Relaxed point defects in KGe2N3 (Cmc21)

Each is one defect in a periodic cell, named by the atoms that it adds and removes. Nearby atoms may have rearranged, and its site needn't be the most stable one. Unless it was free, the lattice is the bulk crystal's, which may come from another functional.

Ge in place of one N atom (Ge25K12N35, charge +3), loosely relaxed in r2SCAN:
72
Lattice="-9.9975 0 0 -4.9988 8.9303 0 0 0 -10.523" pbc="T T T"
N -4.999 8.178 -9.956
N -7.463 2.347 -9.01
N -2.537 2.347 -9.009
N -12.464 5.272 -8.959
N -7.536 5.269 -8.958
N -12.257 8.261 -9
N -7.739 8.257 -9.001
N -4.999 3.781 -8.302
K -9.998 3.866 -8.15
Ge -10 0.146 -8.118
Ge -7.841 0.838 -8.061
Ge -2.162 0.836 -8.062
K -4.999 0.897 -8.139
Ge -6.753 3.802 -8.055
Ge -3.247 3.803 -8.055
K -5.005 6.293 -8.056
Ge -11.721 6.728 -8.044
Ge -8.277 6.726 -8.044
N -9.999 6.976 -7.998
N -7.411 0.698 -6.282
N -2.591 0.697 -6.283
N -7.421 3.676 -6.31
N -2.58 3.676 -6.307
N -12.5 6.609 -6.328
N -7.49 6.605 -6.33
N -5 8.257 -6.232
N -9.999 4.802 -5.584
N -5.001 1.914 -5.548
K -9.998 2.139 -5.498
Ge -13.215 8.126 -5.527
K -9.998 8.061 -5.489
Ge -6.783 8.127 -5.527
Ge -6.716 2.197 -5.382
Ge -3.284 2.196 -5.383
K -4.999 5.05 -5.429
Ge -11.735 5.123 -5.42
Ge -8.262 5.122 -5.42
N -7.396 2.31 -3.652
N -2.611 2.304 -3.65
N -12.382 5.28 -3.668
N -7.618 5.279 -3.668
N -12.736 8.209 -3.724
N -7.264 8.211 -3.724
N -9.999 1.146 -2.958
K -5.003 0.942 -2.898
K -10.001 3.92 -2.871
N -5 4.223 -2.915
N -9.999 7.192 -2.899
Ge -8.26 0.864 -2.82
Ge -1.742 0.866 -2.82
Ge -6.741 3.857 -2.793
Ge -3.26 3.855 -2.792
Ge -11.757 6.83 -2.817
Ge -8.243 6.83 -2.817
K -5.002 6.907 -2.766
N -7.641 0.7 -1.054
N -2.354 0.703 -1.052
N -12.542 6.657 -1.07
N -7.457 6.655 -1.07
N -7.396 3.686 -1.049
N -2.6 3.685 -1.05
N -4.999 1.728 -0.345
K -9.995 2.148 -0.283
N -9.998 4.896 -0.292
K -4.999 5.047 -0.255
Ge -6.721 2.147 -0.219
Ge -3.276 2.147 -0.22
Ge -11.766 5.129 -0.181
Ge -8.229 5.127 -0.181
K -9.996 7.951 -0.209
Ge -13.168 8.131 -0.084
Ge -6.828 8.129 -0.084

Ge in place of one N atom (Ge25K12N35, charge +5), loosely relaxed in r2SCAN:
72
Lattice="-9.9975 0 0 -4.9988 8.9303 0 0 0 -10.523" pbc="T T T"
Ge -6.902 4.364 -9.132
N -2.669 2.294 -8.95
N -12.439 5.339 -8.996
N -7.36 8.241 -8.918
N -12.536 8.33 -8.874
N -7.147 2.377 -8.724
K -4.877 0.619 -8.35
N -9.975 6.893 -8.413
N -5.104 4.195 -8.325
N -9.98 1.276 -8.248
K -9.938 3.946 -8.156
Ge -1.716 0.903 -8.069
Ge -3.184 3.888 -8.145
K -4.958 6.943 -8.128
Ge -8.277 0.89 -7.964
Ge -11.758 6.821 -8.044
Ge -8.307 6.995 -7.922
Ge -5.981 3.037 -7.22
N -2.477 0.698 -6.361
N -2.728 3.753 -6.356
N -7.637 6.638 -6.259
N -12.346 6.702 -6.287
N -7.654 0.714 -6.197
N -7.343 3.625 -6.111
N -5.146 2.041 -5.879
N -5.025 7.851 -5.654
N -10.014 4.735 -5.63
K -10.085 2.055 -5.539
Ge -3.274 2.172 -5.517
K -10.041 8.113 -5.486
Ge -11.736 5.138 -5.442
Ge -8.29 5.075 -5.381
K -4.996 5.225 -5.445
Ge -13.289 8.084 -5.38
Ge -6.75 8.13 -5.435
Ge -6.955 2.07 -5.142
N -2.719 2.272 -3.747
N -12.409 5.291 -3.704
N -7.433 8.278 -3.716
N -7.685 5.232 -3.591
N -12.641 8.278 -3.631
N -7.345 2.262 -3.389
N -10.041 1.201 -2.997
K -10.08 3.872 -2.967
N -4.988 4.224 -3.008
N -10.029 7.131 -2.977
K -4.989 0.904 -2.891
Ge -3.256 3.846 -2.858
Ge -8.291 6.855 -2.874
K -5.046 6.965 -2.898
Ge -1.782 0.873 -2.834
Ge -11.772 6.825 -2.816
Ge -8.34 0.822 -2.689
Ge -6.681 3.893 -2.721
N -2.4 0.7 -1.067
N -2.588 3.678 -1.101
N -7.609 6.71 -1.092
N -12.367 6.7 -1.031
N -7.699 0.732 -0.928
N -7.179 3.799 -0.762
Ge -8.437 5.218 -0.487
K -4.778 5.18 -0.461
N -4.966 1.776 -0.365
K -10.002 8.029 -0.368
K -10.056 2.023 -0.29
N -10.041 4.643 -0.298
N -4.998 7.769 -0.274
Ge -3.23 2.147 -0.22
Ge -11.781 5.139 -0.22
Ge -6.73 8.123 -0.175
Ge -6.672 2.032 -0.125
Ge -13.257 8.095 -0.093

Ge in place of one N atom (Ge25K12N35, charge -1), loosely relaxed in r2SCAN:
72
Lattice="-9.9975 0 0 -4.9988 8.9303 0 0 0 -10.523" pbc="T T T"
Ge -7.231 5.501 -9.05
N -2.477 2.355 -8.975
N -7.293 2.163 -8.882
N -12.283 5.249 -8.898
N -12.714 8.171 -8.912
N -7.523 8.424 -8.911
K -9.896 3.902 -8.254
N -9.953 1.206 -8.188
Ge -1.703 0.912 -8.059
K -4.885 1.051 -8.139
N -4.878 4.032 -8.148
K -4.911 6.923 -8.06
N -10.124 7.427 -8.11
Ge -8.23 0.799 -8.034
Ge -3.138 3.816 -8.026
Ge -11.777 6.828 -8.019
Ge -6.635 3.67 -7.941
Ge -8.408 7.003 -7.935
N -7.606 0.644 -6.263
N -2.338 0.745 -6.291
N -2.551 3.644 -6.253
N -12.444 6.609 -6.268
N -7.33 3.618 -6.194
N -7.742 6.766 -6.168
N -9.981 4.776 -5.694
N -4.977 1.78 -5.544
K -9.963 2.065 -5.538
K -4.962 5.023 -5.535
N -5.029 7.728 -5.542
K -10.088 8.057 -5.479
Ge -6.723 2.061 -5.37
Ge -3.237 2.122 -5.393
Ge -11.713 5.096 -5.416
Ge -8.241 5.112 -5.445
Ge -13.286 8.053 -5.382
Ge -6.756 8.134 -5.394
N -12.367 5.229 -3.655
N -7.654 5.238 -3.674
N -7.422 8.292 -3.666
N -7.369 2.21 -3.64
N -2.613 2.273 -3.631
N -12.669 8.196 -3.624
N -10.006 1.163 -2.976
K -10.008 3.825 -3.019
N -5.014 4.159 -3.004
N -10.048 7.156 -3.005
K -4.986 0.909 -2.861
Ge -8.302 6.832 -2.872
K -5.075 6.862 -2.881
Ge -8.274 0.819 -2.754
Ge -6.753 3.793 -2.836
Ge -3.276 3.811 -2.794
Ge -11.766 6.776 -2.777
Ge -1.748 0.842 -2.743
N -7.682 6.669 -1.157
N -7.446 3.571 -1.134
N -7.623 0.652 -1.002
N -2.385 0.668 -1
N -2.682 3.655 -1.029
N -12.425 6.629 -1.023
N -10.097 4.712 -0.58
Ge -8.363 5.058 -0.373
N -5.046 7.771 -0.363
N -5 1.784 -0.329
K -10.011 2.013 -0.261
K -4.941 4.987 -0.328
Ge -6.746 2.105 -0.158
Ge -3.251 2.101 -0.152
Ge -11.779 5.075 -0.185
K -10.025 7.995 -0.245
Ge -13.308 8.05 -0.15
Ge -6.799 7.991 -0.1

Ge in place of one N atom (Ge25K12N35, charge +2, atomic moments summing to 0.7 μB), loosely relaxed in r2SCAN:
72
Lattice="-9.9975 0 0 -4.9988 8.9303 0 0 0 -10.523" pbc="T T T"
N -4.997 8.175 -10.25
N -12.329 8.192 -8.991
N -7.66 8.191 -8.99
Ge -10 0.618 -8.918
N -7.292 2.29 -8.925
N -2.713 2.282 -8.919
N -12.377 5.212 -8.924
N -7.614 5.215 -8.924
K -5 0.853 -8.181
K -9.994 3.812 -8.187
N -4.997 4.165 -8.245
Ge -7.905 0.774 -8.051
Ge -2.085 0.772 -8.05
N -9.999 7.042 -8.075
Ge -6.714 3.821 -8.03
Ge -3.282 3.819 -8.029
Ge -11.71 6.701 -8.023
Ge -8.289 6.701 -8.023
K -5.013 6.686 -7.976
N -7.557 0.669 -6.254
N -2.435 0.669 -6.255
N -7.391 3.649 -6.292
N -2.604 3.645 -6.292
N -12.431 6.604 -6.295
N -7.562 6.603 -6.296
N -4.999 1.801 -5.641
K -9.995 1.99 -5.599
N -9.998 4.719 -5.632
N -4.998 7.815 -5.589
K -4.997 5.036 -5.469
K -9.996 8.002 -5.49
Ge -6.718 2.143 -5.398
Ge -3.278 2.139 -5.399
Ge -11.735 5.079 -5.424
Ge -8.26 5.08 -5.425
Ge -13.245 8.049 -5.411
Ge -6.747 8.049 -5.408
N -7.365 2.288 -3.65
N -12.367 5.251 -3.662
N -7.629 5.25 -3.662
N -12.604 8.224 -3.662
N -7.393 8.225 -3.662
N -2.638 2.284 -3.649
N -9.998 1.14 -3.021
K -9.999 3.94 -2.993
K -5.002 0.892 -2.914
N -4.999 4.23 -2.914
N -9.998 7.144 -2.89
Ge -8.247 0.847 -2.822
Ge -1.753 0.849 -2.822
Ge -6.733 3.841 -2.785
Ge -3.266 3.839 -2.784
Ge -11.742 6.793 -2.797
Ge -8.255 6.793 -2.796
K -5 6.933 -2.844
N -12.535 6.615 -1.068
N -7.459 6.616 -1.069
N -7.64 0.72 -1.042
N -2.355 0.721 -1.041
N -7.396 3.675 -1.032
N -2.599 3.671 -1.03
K -9.995 2.349 -0.618
N -4.999 1.742 -0.386
N -9.997 4.974 -0.382
Ge -6.714 2.144 -0.186
Ge -3.283 2.142 -0.183
Ge -11.761 5.113 -0.162
Ge -8.232 5.113 -0.162
K -4.997 5.123 -0.236
K -9.994 7.948 -0.206
Ge -13.127 8.109 -0.143
Ge -6.864 8.108 -0.142

Ge in place of one N atom (Ge25K12N35, charge +4, atomic moments summing to 0.7 μB), loosely relaxed in r2SCAN:
72
Lattice="-9.9975 0 0 -4.9988 8.9303 0 0 0 -10.523" pbc="T T T"
N -12.435 5.351 -8.996
N -2.695 2.311 -8.923
N -7.36 8.22 -8.906
N -12.524 8.338 -8.895
Ge -7.07 4.633 -8.799
N -7.192 2.462 -8.744
K -4.881 0.583 -8.37
N -9.967 6.898 -8.359
N -9.991 1.261 -8.26
N -5.139 4.303 -8.276
K -10.022 3.928 -8.171
Ge -1.731 0.892 -8.067
Ge -3.211 3.924 -8.137
K -4.92 7.012 -8.126
Ge -8.273 0.909 -8.009
Ge -11.748 6.833 -8.043
Ge -8.266 6.903 -7.907
Ge -5.967 3.037 -7.27
N -2.736 3.763 -6.35
N -7.651 0.688 -6.251
N -2.455 0.709 -6.342
N -12.357 6.694 -6.288
N -7.69 6.696 -6.177
N -7.321 3.635 -6.127
N -5.134 2.02 -5.938
N -10.013 4.71 -5.642
N -5.032 7.857 -5.633
K -10.07 2.041 -5.528
Ge -3.27 2.176 -5.519
K -10.036 8.117 -5.501
Ge -11.73 5.135 -5.438
Ge -8.292 5.089 -5.386
K -5.006 5.234 -5.448
Ge -13.292 8.079 -5.385
Ge -6.757 8.141 -5.393
Ge -6.943 2.035 -5.216
N -2.714 2.267 -3.744
N -12.388 5.28 -3.696
N -7.413 8.275 -3.667
N -7.665 5.239 -3.634
N -12.646 8.259 -3.636
N -7.333 2.21 -3.488
N -10.031 1.211 -2.982
N -4.99 4.177 -3.036
N -10.014 7.141 -3.009
K -4.988 0.905 -2.856
Ge -3.257 3.844 -2.855
K -10.036 3.892 -2.93
K -5.033 6.923 -2.875
Ge -1.771 0.875 -2.81
Ge -6.708 3.847 -2.818
Ge -11.753 6.82 -2.817
Ge -8.277 6.83 -2.846
Ge -8.322 0.822 -2.695
N -7.337 3.647 -1.069
N -2.587 3.685 -1.09
N -7.588 6.679 -1.086
N -2.386 0.708 -1.037
N -12.363 6.69 -1.042
N -7.666 0.737 -0.937
Ge -8.279 5.104 -0.415
K -4.887 5.081 -0.436
K -9.977 7.98 -0.354
N -4.977 1.783 -0.315
K -10.032 2.064 -0.303
N -9.992 4.728 -0.308
N -4.984 7.735 -0.269
Ge -6.691 2.139 -0.155
Ge -3.239 2.154 -0.203
Ge -11.748 5.142 -0.218
Ge -6.722 8.099 -0.173
Ge -13.24 8.098 -0.12

Ge in place of one K atom (Ge25K11N36, charge +3), loosely relaxed in r2SCAN:
72
Lattice="-9.9975 0 0 -4.9988 8.9303 0 0 0 -10.523" pbc="T T T"
N -7.426 2.306 -8.947
N -2.566 2.309 -8.945
N -12.375 5.286 -8.914
N -7.623 5.281 -8.914
N -12.652 8.285 -8.884
N -7.342 8.289 -8.884
K -5 0.951 -8.254
N -4.998 4.13 -8.31
K -5 6.849 -8.189
N -9.996 7.198 -8.199
K -9.998 3.92 -8.13
Ge -6.733 3.853 -8.066
Ge -3.265 3.854 -8.062
Ge -11.728 6.815 -8.068
Ge -8.265 6.812 -8.069
Ge -8.201 0.905 -8.002
Ge -1.791 0.908 -8.004
N -9.994 1.266 -7.616
N -7.277 3.695 -6.281
N -2.727 3.697 -6.275
N -12.333 6.6 -6.288
N -7.656 6.593 -6.292
N -7.87 0.79 -6.103
N -2.119 0.793 -6.102
Ge -9.996 0.989 -5.69
N -4.998 1.637 -5.679
N -9.999 4.538 -5.589
K -4.999 5.146 -5.554
N -4.999 8.014 -5.646
K -9.99 7.936 -5.505
Ge -6.689 2.17 -5.394
Ge -3.308 2.168 -5.391
Ge -11.71 5.01 -5.397
Ge -8.286 5.005 -5.398
Ge -13.149 7.946 -5.368
Ge -6.845 7.942 -5.368
N -12.367 5.269 -3.656
N -7.631 5.266 -3.657
N -9.998 1.185 -3.643
N -7.294 2.312 -3.642
N -2.713 2.305 -3.635
N -12.638 8.199 -3.622
N -7.361 8.201 -3.625
N -4.999 4.233 -3.042
N -9.998 7.148 -2.973
Ge -8.237 0.901 -2.911
K -5.004 0.894 -2.905
Ge -1.762 0.899 -2.909
K -10 3.834 -2.91
Ge -6.717 3.874 -2.776
Ge -3.282 3.874 -2.773
Ge -11.717 6.783 -2.755
Ge -8.28 6.78 -2.756
K -5.001 6.89 -2.826
N -7.753 0.785 -1.095
N -2.242 0.786 -1.092
N -7.342 3.722 -1.016
N -2.652 3.721 -1.016
N -12.368 6.689 -0.999
N -7.616 6.684 -1.003
N -4.997 1.743 -0.365
N -9.997 4.768 -0.352
K -4.996 5.114 -0.278
N -4.997 7.88 -0.278
K -9.992 7.993 -0.273
Ge -6.734 2.153 -0.208
Ge -3.26 2.155 -0.206
Ge -8.261 5.121 -0.151
Ge -13.246 8.134 -0.177
Ge -6.745 8.134 -0.176
K -9.993 2.101 -0.119
Ge -11.732 5.122 -0.149

Ge in place of one K atom (Ge25K11N36, charge +1), loosely relaxed in r2SCAN:
72
Lattice="-9.9975 0 0 -4.9988 8.9303 0 0 0 -10.523" pbc="T T T"
N -7.396 2.298 -8.935
N -2.596 2.298 -8.938
N -12.347 5.255 -8.918
N -7.65 5.253 -8.917
N -12.615 8.235 -8.916
N -7.38 8.236 -8.92
K -4.998 0.948 -8.182
N -4.998 4.183 -8.246
N -9.996 7.206 -8.207
Ge -8.201 0.856 -8.069
Ge -1.794 0.854 -8.071
Ge -6.737 3.846 -8.053
Ge -3.26 3.844 -8.055
K -9.999 3.855 -8.105
Ge -11.727 6.796 -8.051
Ge -8.266 6.796 -8.05
K -5.001 6.902 -8.118
N -9.996 1.151 -7.893
N -2.319 0.746 -6.261
N -7.33 3.696 -6.281
N -2.663 3.691 -6.283
N -12.455 6.623 -6.306
N -7.533 6.62 -6.307
N -7.696 0.755 -6.249
Ge -9.991 1.367 -5.823
N -9.999 4.992 -5.71
N -5.001 1.742 -5.622
N -4.998 8.266 -5.604
K -4.996 5.149 -5.533
K -9.995 7.974 -5.509
Ge -6.724 2.159 -5.399
Ge -3.274 2.153 -5.403
Ge -11.736 5.08 -5.421
Ge -8.26 5.081 -5.422
Ge -13.183 8.067 -5.396
Ge -6.813 8.07 -5.398
N -12.359 5.246 -3.66
N -7.641 5.244 -3.659
N -7.336 2.273 -3.634
N -2.666 2.268 -3.636
N -12.615 8.213 -3.641
N -7.382 8.214 -3.644
K -10 3.776 -3.056
N -4.999 4.226 -3.015
K -5.001 0.907 -2.896
N -9.996 1.121 -2.938
N -9.998 7.168 -2.948
Ge -8.25 0.858 -2.789
Ge -1.747 0.859 -2.794
Ge -6.728 3.837 -2.786
Ge -3.271 3.835 -2.787
Ge -11.719 6.778 -2.778
Ge -8.277 6.778 -2.777
K -5.001 6.924 -2.846
N -7.62 0.696 -1.026
N -2.373 0.698 -1.029
N -7.346 3.681 -1.021
N -2.645 3.678 -1.025
N -12.377 6.639 -1.023
N -7.611 6.637 -1.025
N -9.995 4.715 -0.398
N -4.997 1.77 -0.328
K -4.995 5.06 -0.271
K -9.993 8.01 -0.269
K -9.994 2.029 -0.214
Ge -6.73 2.129 -0.176
Ge -3.263 2.129 -0.177
Ge -11.724 5.084 -0.168
Ge -8.266 5.085 -0.167
N -4.997 7.78 -0.238
Ge -13.242 8.075 -0.166
Ge -6.749 8.077 -0.168

Ge in place of one K atom (Ge25K11N36, charge +2, atomic moments summing to 0.7 μB), loosely relaxed in r2SCAN:
72
Lattice="-9.9975 0 0 -4.9988 8.9303 0 0 0 -10.523" pbc="T T T"
N -7.404 2.303 -8.94
N -2.591 2.303 -8.939
N -12.359 5.267 -8.914
N -7.638 5.263 -8.915
N -12.627 8.255 -8.904
N -7.368 8.256 -8.905
N -4.998 4.175 -8.28
K -4.999 0.943 -8.219
N -9.996 7.194 -8.188
Ge -3.266 3.849 -8.054
K -9.998 3.873 -8.132
Ge -6.731 3.85 -8.057
Ge -11.728 6.801 -8.059
Ge -8.266 6.799 -8.058
K -5 6.888 -8.149
Ge -8.197 0.877 -8.048
Ge -1.8 0.877 -8.048
N -9.997 1.187 -7.783
N -7.293 3.7 -6.277
N -2.706 3.701 -6.273
N -12.394 6.619 -6.295
N -7.594 6.614 -6.296
N -7.779 0.778 -6.192
N -2.22 0.779 -6.193
Ge -9.997 1.194 -5.767
N -5 1.679 -5.653
N -9.998 4.711 -5.649
N -4.998 8.166 -5.618
K -4.997 5.163 -5.541
K -9.992 7.95 -5.504
Ge -6.705 2.162 -5.397
Ge -3.293 2.161 -5.397
Ge -11.726 5.049 -5.411
Ge -8.267 5.045 -5.411
Ge -13.162 8.021 -5.383
Ge -6.832 8.022 -5.382
N -12.367 5.258 -3.659
N -7.631 5.256 -3.659
N -7.318 2.291 -3.639
N -2.687 2.285 -3.636
N -12.616 8.213 -3.633
N -7.382 8.215 -3.634
N -9.998 1.139 -3.254
K -10 3.819 -2.984
N -4.998 4.229 -3.028
N -9.997 7.148 -2.96
K -5.003 0.895 -2.902
Ge -8.236 0.88 -2.831
Ge -1.763 0.879 -2.83
Ge -6.722 3.853 -2.783
Ge -3.276 3.852 -2.781
Ge -11.72 6.779 -2.77
Ge -8.276 6.778 -2.769
K -5.001 6.911 -2.843
N -7.68 0.739 -1.046
N -2.314 0.74 -1.044
N -7.345 3.699 -1.02
N -2.647 3.698 -1.02
N -12.375 6.661 -1.013
N -7.612 6.656 -1.015
N -9.996 4.743 -0.373
N -4.997 1.752 -0.347
K -4.995 5.097 -0.279
N -4.997 7.85 -0.268
K -9.993 7.997 -0.267
K -9.995 2.064 -0.199
Ge -6.728 2.144 -0.187
Ge -3.265 2.145 -0.186
Ge -11.729 5.102 -0.157
Ge -8.263 5.101 -0.16
Ge -13.24 8.1 -0.169
Ge -6.751 8.101 -0.169

One K vacancy (Ge48K23N72, charge -1), relaxed in r2SCAN:
143
Lattice="-9.9975 5.9535 -5.2615 9.9975 5.9535 -5.2615 0 -11.907 -5.2615" pbc="T T T"
N -2.389 -0.692 -14.175
N 2.389 -0.691 -14.176
N 0 1.086 -13.615
K 0 -2.06 -13.432
Ge -3.255 -2.128 -13.309
Ge 3.256 -2.128 -13.309
Ge -1.722 0.853 -13.288
Ge 1.722 0.853 -13.287
K 0 3.766 -13.309
N -2.377 0.685 -11.55
N -2.625 -2.276 -11.545
N 2.626 -2.276 -11.546
N 2.378 0.685 -11.55
N -2.655 3.692 -11.547
N 2.656 3.692 -11.547
N -4.999 -4.169 -10.855
N 4.999 -4.169 -10.855
N 0 -1.285 -10.865
N -4.974 1.8 -10.856
N 4.974 1.801 -10.856
N 0 4.789 -10.879
N 0 10.699 -10.885
K 0 -3.931 -10.788
K -4.988 -0.909 -10.794
K 4.988 -0.909 -10.794
K 0 7.997 -10.791
Ge -6.74 -3.83 -10.671
Ge -3.257 -3.827 -10.686
Ge 3.256 -3.827 -10.686
Ge 6.74 -3.83 -10.671
Ge -1.711 -0.836 -10.684
Ge 1.711 -0.836 -10.684
Ge -3.21 2.127 -10.68
Ge 3.211 2.128 -10.68
Ge -1.732 5.086 -10.688
Ge 1.733 5.085 -10.688
N -2.369 -6.659 -8.922
N 2.369 -6.659 -8.922
N -7.378 -3.675 -8.908
N -2.623 -3.681 -8.92
N 2.622 -3.681 -8.919
N 7.377 -3.676 -8.908
N -7.623 -0.701 -8.912
N -2.375 -0.698 -8.927
N 2.375 -0.698 -8.927
N 7.623 -0.702 -8.912
N -7.372 2.277 -8.92
N -2.655 2.272 -8.897
N 2.655 2.272 -8.897
N 7.372 2.277 -8.92
N -2.377 5.248 -8.922
N 2.377 5.248 -8.922
N -2.622 8.227 -8.918
N 2.621 8.227 -8.918
K 0 3.782 -8.3
K 0 -8.014 -8.166
N -4.997 -7.751 -8.227
N 4.997 -7.751 -8.227
K -5.01 -5.04 -8.151
K 5.01 -5.04 -8.151
N 0 -4.783 -8.222
K 0 -2.064 -8.162
N -4.992 -1.792 -8.244
N 4.992 -1.792 -8.244
K -4.999 0.911 -8.159
K 4.999 0.911 -8.16
N 0 1.142 -8.248
N -5.004 4.18 -8.218
N 5.005 4.18 -8.218
K -4.996 6.874 -8.156
K 4.996 6.874 -8.156
N 0 7.149 -8.23
Ge -3.253 -2.126 -8.057
Ge 3.253 -2.126 -8.058
Ge -1.733 0.853 -8.072
Ge 1.733 0.853 -8.072
Ge -1.735 6.791 -8.055
Ge 1.735 6.791 -8.054
Ge -3.258 -8.083 -8.048
Ge 3.258 -8.083 -8.048
Ge -1.744 -5.109 -8.048
Ge 1.744 -5.109 -8.048
Ge -6.731 -2.128 -8.048
Ge 6.732 -2.128 -8.047
Ge -8.262 0.845 -8.049
Ge 8.262 0.846 -8.05
Ge -6.741 3.825 -8.048
Ge -3.265 3.825 -8.048
Ge 3.266 3.826 -8.048
Ge 6.741 3.825 -8.047
N -2.619 -8.238 -6.283
N 2.62 -8.238 -6.283
N -2.384 -5.263 -6.285
N 2.385 -5.263 -6.285
N -2.621 -2.286 -6.29
N 2.622 -2.285 -6.291
N -7.62 0.692 -6.289
N -2.373 0.693 -6.295
N 2.374 0.693 -6.295
N 7.621 0.692 -6.289
N -7.377 3.671 -6.284
N -2.634 3.668 -6.283
N 2.635 3.668 -6.283
N 7.378 3.671 -6.284
N -7.621 6.647 -6.283
N -2.38 6.64 -6.292
N 2.381 6.64 -6.291
N 7.622 6.647 -6.283
K 0 -9.829 -5.551
N 0 -7.145 -5.592
N 0 -1.2 -5.592
N -4.999 1.783 -5.595
N 4.999 1.783 -5.595
K 0 2.057 -5.553
N 0 4.745 -5.646
K 0 -3.897 -5.532
K -4.996 -0.923 -5.526
K 4.997 -0.923 -5.526
K -5.002 5.034 -5.521
K 5.002 5.034 -5.521
Ge -1.738 -6.808 -5.408
Ge 1.738 -6.808 -5.409
Ge -3.281 -3.83 -5.421
Ge 3.281 -3.83 -5.421
Ge -1.739 -0.852 -5.425
Ge 1.74 -0.853 -5.425
Ge -6.741 2.12 -5.42
Ge -3.258 2.117 -5.42
Ge 3.258 2.117 -5.42
Ge 6.741 2.119 -5.421
Ge -8.263 5.101 -5.408
Ge -1.737 5.091 -5.431
Ge 1.737 5.091 -5.431
Ge 8.263 5.101 -5.407
N -2.374 -0.699 -3.658
N 2.374 -0.699 -3.658
N -2.621 2.276 -3.655
N 2.62 2.276 -3.654
N 0 -4.752 -2.978
N 0 1.188 -2.979
K 0 -2.064 -2.905
Ge -1.739 0.845 -2.787
Ge 1.739 0.845 -2.786
